Relaxed surfaces of LaCo4Al (Cmmm)

Miller indices refer to the conventional cell with roughly a = 5.2 Å, b = 8.8 Å, c = 4.0 Å. A slab's termination, or an adsorbate's site, needn't be the most stable one. Unless it was free, the lattice is the bulk crystal's, which may come from another functional.

A (010) slab (4 Al, 16 Co and 4 La atoms, net moment 0.9 μB), relaxed in r2SCAN with the first 12 atoms held:
24
Lattice="3.9761 0 0 0 5.0752 0 0 0 32.3011" pbc="T T F"
Co 0 0 12.431
Co 1.988 1.269 12.955
Co 1.988 3.806 12.955
Co 0 2.538 13.479
La 0 0 15.26
Al 1.988 2.538 15.26
Co 0 2.538 17.041
Co 1.988 1.269 17.565
Co 1.988 3.806 17.565
Co 0 0 18.09
Al 1.988 0 19.871
La 0 2.538 19.871
Co 0 2.538 7.848
Co 1.988 1.285 8.472
Co 1.988 3.79 8.472
Co 0 0 8.73
La 0 2.538 10.608
Al 1.988 0 10.662
Co 0 0 21.687
Co 1.988 1.234 22.136
Co 1.988 3.842 22.136
Co 0 2.538 22.66
Al 1.988 2.538 24.263
La 0 0 24.522

A (010) slab (8 Al, 32 Co and 8 La atoms), relaxed in r2SCAN:
48
Lattice="5.0752 0 0 0 7.9523 0 0 0 34.082" pbc="T T F"
La 2.538 0.577 8.114
Al 0 6.123 8.094
Co 0 3.966 9.543
Co 0 0.044 9.748
Co 1.243 1.991 10.247
Co 3.832 1.991 10.247
Co 1.299 5.957 10.158
Co 3.776 5.957 10.158
Co 2.538 3.957 10.454
Co 2.538 7.895 10.698
La 0 3.937 12.344
Al 2.538 5.885 12.441
Al 2.538 1.975 12.477
La 0 7.898 12.466
Co 2.538 3.93 14.223
Co 2.538 7.903 14.227
Co 1.261 1.943 14.736
Co 3.814 1.943 14.736
Co 1.269 5.911 14.729
Co 3.806 5.911 14.729
Co 0 3.928 15.247
Co 0 7.903 15.277
Al 0 1.938 17.041
La 2.538 3.925 17.027
Al 0 5.914 17.04
La 2.538 7.901 17.054
Co 0 3.927 18.803
Co 0 7.904 18.834
Co 1.261 5.919 19.345
Co 3.814 5.919 19.345
Co 1.269 1.935 19.352
Co 3.806 1.935 19.352
Co 2.538 3.926 19.854
Co 2.538 7.906 19.858
Al 2.538 1.909 21.64
La 0 3.922 21.614
Al 2.538 5.95 21.604
La 0 7.913 21.738
Co 2.538 3.918 23.382
Co 2.538 7.932 23.627
Co 1.243 5.966 23.833
Co 3.832 5.966 23.833
Co 1.299 1.98 23.923
Co 3.776 1.98 23.923
Co 0 4.02 24.333
Co 0 7.942 24.538
Al 0 2.147 25.987
La 2.538 4.553 25.966

A (131) slab (10 Al, 40 Co and 10 La atoms), relaxed in r2SCAN:
60
Lattice="6.4473 0 0 0.9092 13.1604 0 0 0 26.6052" pbc="T T F"
Co 6.728 6.54 8.21
La 2.527 8.792 8.634
La 1.96 2.135 8.676
Co 4.494 6.404 8.93
Co 5.023 12.95 8.917
Al 5.737 8.773 8.968
Al 5.129 2.241 9.056
Co 2.236 5.481 9.069
Co 7 11.114 9.105
Co 2.801 12.027 9.146
Co 6.417 4.46 9.167
Co 4.181 4.328 9.983
Co 4.763 10.865 9.983
Co 2.03 3.99 10.901
Co 2.551 10.601 10.917
Al 3.245 6.548 11.099
La 6.471 6.502 11.089
Co 6.737 9.799 11.09
Al 3.721 13.125 11.101
La 6.937 13.065 11.066
Co 6.235 3.143 11.152
Co 4.397 8.876 11.216
Co 3.899 2.319 11.264
Co 1.748 2.021 12.22
Co 2.221 8.637 12.192
Co 6.489 8.451 13.146
Co 6.001 1.829 13.155
Co 3.759 0.931 13.308
Al 0.772 4.227 13.302
La 3.995 4.227 13.301
Co 4.232 7.523 13.296
Al 1.227 10.807 13.302
La 4.451 10.806 13.302
Co 1.99 6.624 13.449
Co 1.503 0.004 13.458
Co 6.243 6.432 14.383
Co 6.679 12.977 14.412
Co 4.092 6.134 15.339
Co 4.502 12.738 15.386
Al 4.744 1.906 15.504
La 1.519 1.953 15.514
Co 1.756 5.31 15.452
La 1.963 8.548 15.537
Al 5.179 8.488 15.503
Co 2.163 11.815 15.513
Co 5.961 4.464 15.702
Co 6.349 11.013 15.689
Co 3.81 4.126 16.62
Co 4.136 10.749 16.62
Co 1.573 3.993 17.438
Co 5.755 2.972 17.534
Al 2.862 6.212 17.548
Co 6.097 9.587 17.459
Co 1.898 10.501 17.496
Al 3.162 12.841 17.634
Co 3.495 2.05 17.673
Co 3.878 8.662 17.685
La 6.031 6.318 17.93
La 6.371 12.824 17.97
Co 1.261 1.913 18.394

A (041) slab (12 Al, 48 Co and 12 La atoms, net moment 2.4 μB), relaxed in r2SCAN:
72
Lattice="5.0752 0 0 0 18.3843 0 0 0 27.6059" pbc="T T F"
La 2.538 2.91 7.778
Co 2.538 7.267 8.721
Co 0 16.473 8.698
Al 0 0.761 8.899
Al 2.538 9.868 8.941
Co 1.245 5.266 9.027
Co 3.83 5.266 9.027
Co 1.282 14.481 9.082
Co 3.793 14.481 9.082
Co 2.538 12.426 9.333
Co 0 3.276 9.39
La 0 8.03 9.479
La 2.538 17.316 9.687
Co 0 12.846 10.143
Co 2.538 3.752 10.307
Co 1.296 1.772 10.839
Co 3.779 1.772 10.839
Co 1.234 10.919 10.769
Co 3.841 10.919 10.769
Al 2.538 6.413 10.923
Al 0 15.588 10.936
Co 2.538 8.941 11.333
Co 0 18.172 11.367
La 0 4.617 11.838
La 2.538 13.794 11.767
Co 0 9.447 12.175
Co 2.538 0.285 12.25
Al 2.538 2.888 12.848
Co 1.244 7.506 12.792
Co 3.831 7.506 12.792
Al 0 12.095 12.761
Co 1.281 16.717 12.841
Co 3.794 16.717 12.841
Co 2.538 5.517 13.343
Co 0 14.728 13.358
La 2.538 10.374 13.752
La 0 1.189 13.854
Co 2.538 15.219 14.248
Co 0 6.045 14.263
Co 1.294 4.056 14.814
Co 3.781 4.056 14.814
Al 0 8.675 14.758
Co 1.256 13.23 14.765
Co 3.819 13.23 14.765
Al 2.538 17.851 14.844
Co 2.538 2.115 15.431
Co 0 11.278 15.356
La 2.538 6.946 15.768
La 0 16.153 15.839
Co 2.538 11.775 16.238
Co 0 2.622 16.272
Al 0 5.149 16.682
Al 2.538 14.358 16.67
Co 1.304 0.644 16.837
Co 3.772 0.644 16.837
Co 1.241 9.791 16.767
Co 3.834 9.791 16.767
Co 0 7.81 17.299
Co 2.538 17.1 17.463
La 0 12.63 17.918
La 2.538 3.532 18.127
Co 2.538 8.286 18.216
Co 0 17.521 18.273
Co 1.255 15.466 18.524
Co 3.82 15.466 18.524
Co 1.293 6.297 18.578
Co 3.782 6.297 18.578
Al 0 1.695 18.665
Al 2.538 10.801 18.707
Co 0 4.296 18.885
Co 2.538 13.474 18.908
La 0 8.652 19.827

A (010) slab (16 Al, 64 Co and 16 La atoms), relaxed in r2SCAN:
96
Lattice="6.4473 0 0 3.0858 12.5198 0 0 0 34.082" pbc="T T F"
La 3.964 3.578 8.006
La 3.117 12.072 8.006
Al 3.265 0.176 8.128
Al 0.73 2.954 8.128
Co 6.087 4.752 9.642
Co 3.54 7.825 9.57
Co 7.441 10.898 9.642
Co 1.998 1.565 9.762
Co 4.261 0.799 10.238
Co 6.181 2.331 10.238
Co 1.847 3.92 10.18
Co 3.841 5.515 10.217
Co 5.783 7.062 10.157
Co 7.745 8.588 10.157
Co 3.24 10.135 10.217
Co 5.234 11.73 10.18
Co 1.564 6.244 10.494
Co 5.517 9.406 10.494
Co 0.011 0.021 10.699
Co 3.985 3.109 10.699
La 3.54 7.825 12.315
La 6.042 4.696 12.399
Al 6.764 7.825 12.4
La 7.487 10.954 12.399
La 1.998 1.565 12.504
Al 5.221 1.565 12.513
Al 2.794 4.702 12.462
Al 4.287 10.948 12.462
Co 1.571 6.293 14.186
Co 5.51 9.357 14.186
Co 4.047 3.179 14.254
Co 9.482 12.47 14.254
Co 1.773 3.917 14.747
Co 3.778 5.502 14.715
Co 5.77 7.02 14.695
Co 7.758 8.629 14.695
Co 3.303 10.148 14.715
Co 5.307 11.733 14.747
Co 4.211 0.813 14.775
Co 6.231 2.317 14.775
Co 3.54 7.825 15.219
Co 1.998 1.565 15.306
Co 5.951 4.644 15.254
Co 7.577 11.006 15.254
La 1.548 6.261 16.99
Al 4.769 6.258 17.018
La 5.533 9.389 16.99
Al 8.759 9.392 17.018
La 0.005 0.001 17.092
La 3.99 3.129 17.092
Al 7.217 3.132 17.065
Al 6.311 12.518 17.065
Co 6.035 4.746 18.829
Co 3.54 7.825 18.777
Co 7.493 10.904 18.829
Co 1.998 1.565 18.863
Co 3.765 5.473 19.335
Co 5.754 7.073 19.307
Co 7.774 8.577 19.307
Co 3.316 10.177 19.335
Co 4.227 0.76 19.387
Co 6.215 2.37 19.387
Co 1.76 3.888 19.368
Co 5.321 11.762 19.368
Co 7.939 6.21 19.828
Co 5.589 9.439 19.828
Co 0.028 0.033 19.896
Co 3.967 3.097 19.896
Al 2.744 4.688 21.62
La 3.54 7.825 21.578
Al 6.764 7.825 21.569
Al 4.337 10.962 21.62
Al 5.221 1.565 21.682
La 5.943 4.695 21.683
La 7.585 10.955 21.683
La 1.998 1.565 21.767
Co 1.554 6.281 23.383
Co 5.527 9.369 23.383
Co 3.974 3.146 23.589
Co 3.107 12.504 23.589
Co 5.804 7.059 23.844
Co 7.724 8.59 23.844
Co 4.24 0.802 23.925
Co 6.202 2.328 23.925
Co 1.697 3.875 23.865
Co 3.691 5.47 23.903
Co 3.39 10.18 23.903
Co 5.384 11.775 23.865
Co 3.54 7.825 24.32
Co 5.898 4.638 24.44
Co 7.63 11.012 24.44
Co 1.998 1.565 24.512
Al 4.809 6.435 25.954
Al 2.272 9.214 25.954
La 1.574 5.812 26.076
La 5.507 9.838 26.076
